Relaxed structures from a DFT study of rock-salt MgO with 4 Be for Mg in 16 formula units; one quasi-random cell, (001) film at 0% biaxial strain

They can include metastable forms, forms that only their symmetry keeps from distorting, and reference structures, such as a clean host or a free molecule. Many lattices were held, and may come from another functional. Learned potentials proposed many of the starting structures, and made any amorphous part.

A crystal, started in the rock salt structure (4 Be, 12 Mg and 16 O atoms), loosely relaxed in PBEsol while clamped as a (001) film:
32
Lattice="4.1545 4.1601 4.0928 4.2853 4.2686 -4.2908 -4.0505 4.1645 -4.1977" pbc="T T T"
Be 0.687 6.888 -6.831
O 2.262 10.367 -6.394
O 0.266 8.275 -6.277
Mg -1.874 6.297 -4.275
Mg 4.305 8.378 -4.328
Mg 2.135 6.258 -4.214
Mg 0.225 8.297 -4.204
O 4.382 10.493 -4.202
O 0.099 6.273 -4.069
O -2.123 4.216 -4.031
O 2.274 8.399 -4.014
Be 2.705 8.849 -2.552
Be -1.799 4.515 -2.427
O 6.261 10.471 -2.295
Mg 2.27 4.081 -2.205
Mg 4.2 6.179 -2.201
O 4.144 8.268 -2.214
Mg 6.268 8.415 -2.181
O 2.159 10.325 -2.215
O -0.226 4.155 -2.095
O 2.166 6.074 -2.135
Mg 0.155 6.306 -2.055
Be 0.512 8.69 -0.514
Mg 4.193 8.384 -0.171
Mg 2.167 6.207 -0.149
O 4.186 6.234 -0.08
Mg 6.308 6.322 -0.133
O 6.186 8.324 -0.138
O 0.018 1.918 -0.04
O 2.077 4.113 -0.031
Mg 4.075 6.259 1.956
O 4.072 4.183 2.214

A crystal, started in the rock salt structure (4 Be, 12 Mg and 16 O atoms), loosely relaxed in PBEsol while clamped as a (001) film:
32
Lattice="4.2515 4.2385 4.0999 4.1882 4.1901 -4.2978 -4.1475 4.0861 -4.2047" pbc="T T T"
Be 0.512 6.789 -6.896
O 2.121 10.198 -6.399
O 0.074 8.157 -6.349
Be 2.396 8.612 -6.022
O 2.174 8.315 -4.46
Mg 2.037 6.166 -4.278
Mg 0.089 8.215 -4.271
Mg 4.213 8.33 -4.278
O 4.302 10.474 -4.265
Mg -0.064 4.133 -4.219
Mg -2.008 6.19 -4.217
O -0.008 6.19 -4.12
O 6.202 10.476 -2.382
O 4.09 8.225 -2.264
O 2.103 10.296 -2.268
Mg 2.183 4.043 -2.227
O 2.112 6.041 -2.218
Mg 4.158 6.113 -2.248
Mg 6.197 8.396 -2.216
O -0.216 4.111 -2.093
Mg 0.098 6.27 -2.114
Be 2.638 8.812 -2.018
Be 0.495 8.648 -0.662
O 2.098 8.382 -0.512
Mg 2.163 6.233 -0.228
O 6.166 8.329 -0.179
O 0.015 1.863 -0.083
O 4.176 6.237 -0.114
Mg 6.315 6.337 -0.089
O 2.059 4.107 -0.048
Mg 4.112 6.304 1.918
O 4.068 4.232 2.099

A crystal, started in the rock salt structure (4 Be, 12 Mg and 16 O atoms), relaxed in PBEsol while clamped as a (001) film:
32
Lattice="4.1734 4.1619 4.0975 4.2664 4.2667 -4.2955 -4.0694 4.1627 -4.2024" pbc="T T T"
Be -0.06 7.991 -8.035
O 0.333 8.447 -6.53
O -1.766 6.35 -6.338
Be 1.86 7.988 -6.139
O 2.219 8.426 -4.65
O 0.124 6.274 -4.41
Mg 2.293 10.448 -4.403
Mg 2.333 6.382 -4.275
Mg 0.204 8.417 -4.305
Mg 0.097 4.197 -4.182
O 2.465 4.29 -4.19
Mg 4.357 6.462 -2.266
O 0.306 8.394 -2.291
O 0.268 4.269 -2.184
Mg 0.05 6.267 -2.202
O 2.198 6.505 -2.195
O 4.419 8.598 -2.216
O -1.897 2.231 -2.094
Mg 0.179 2.182 -2.07
Mg 2.247 4.268 -2.109
Be 3.85 10.007 -1.855
Be 1.746 8.036 -1.754
O 2.215 8.369 -0.302
Mg 0.073 4.288 -0.065
O 2.233 4.309 -0.073
O 4.32 6.346 -0.147
O 0.104 6.387 -0.123
Mg 2.043 2.076 0.037
O 0.076 2.284 -0.01
Mg 2.191 6.349 -0.011
O 2.133 2.283 2.035
Mg 2.226 4.297 2.052

A crystal, started in the rock salt structure (4 Be, 12 Mg and 16 O atoms), relaxed in r2SCAN+rVV10 while clamped as a (001) film:
32
Lattice="4.1545 4.1414 4.0751 4.2521 4.2489 -4.2803 -4.0478 4.1423 -4.1826" pbc="T T T"
Be -0.071 7.943 -7.988
O 0.336 8.412 -6.502
O -1.75 6.329 -6.314
Be 1.852 7.945 -6.106
O 2.215 8.386 -4.629
O 0.13 6.246 -4.388
Mg 2.288 10.397 -4.393
Mg 2.331 6.352 -4.26
Mg 0.208 8.379 -4.289
Mg 0.113 4.179 -4.164
O 2.447 4.269 -4.173
Mg 4.343 6.435 -2.264
O 0.309 8.354 -2.286
O 0.269 4.249 -2.175
Mg 0.052 6.236 -2.2
O 2.192 6.466 -2.189
O 4.408 8.559 -2.215
O -1.884 2.221 -2.086
Mg 0.183 2.174 -2.064
Mg 2.237 4.256 -2.099
Be 3.826 9.947 -1.846
Be 1.735 7.99 -1.745
O 2.227 8.333 -0.317
O 4.306 6.316 -0.152
Mg 0.077 4.269 -0.069
O 2.225 4.29 -0.075
O 0.107 6.359 -0.13
Mg 2.036 2.07 0.034
O 0.078 2.274 -0.013
Mg 2.19 6.323 -0.015
O 2.124 2.272 2.023
Mg 2.218 4.278 2.036

A crystal, started in the rock salt structure (4 Be, 12 Mg and 16 O atoms), relaxed in LDA while clamped as a (001) film:
32
Lattice="4.1199 4.1118 4.0514 4.2051 4.2093 -4.2345 -4.0248 4.1141 -4.1491" pbc="T T T"
Be -0.055 7.91 -7.942
O 0.312 8.345 -6.434
O -1.757 6.268 -6.252
Be 1.84 7.905 -6.065
O 2.185 8.323 -4.577
O 0.118 6.2 -4.347
Mg 0.192 8.314 -4.25
Mg 2.254 10.324 -4.331
Mg 2.287 6.301 -4.218
Mg 0.09 4.146 -4.128
O 2.42 4.233 -4.136
O 0.289 8.29 -2.252
O 0.252 4.213 -2.151
Mg 0.045 6.192 -2.17
O 2.162 6.421 -2.158
Mg 4.291 6.376 -2.227
O 4.347 8.484 -2.176
O -1.884 2.202 -2.066
Mg 2.216 4.215 -2.082
Mg 0.17 2.15 -2.043
Be 3.806 9.897 -1.833
Be 1.725 7.946 -1.729
O 2.167 8.266 -0.276
Mg 0.064 4.234 -0.06
O 2.196 4.247 -0.066
O 0.097 6.311 -0.11
O 4.255 6.265 -0.134
Mg 2.019 2.056 0.035
O 0.069 2.245 -0.008
Mg 2.156 6.266 -0.006
O 2.104 2.247 2.015
Mg 2.196 4.243 2.032
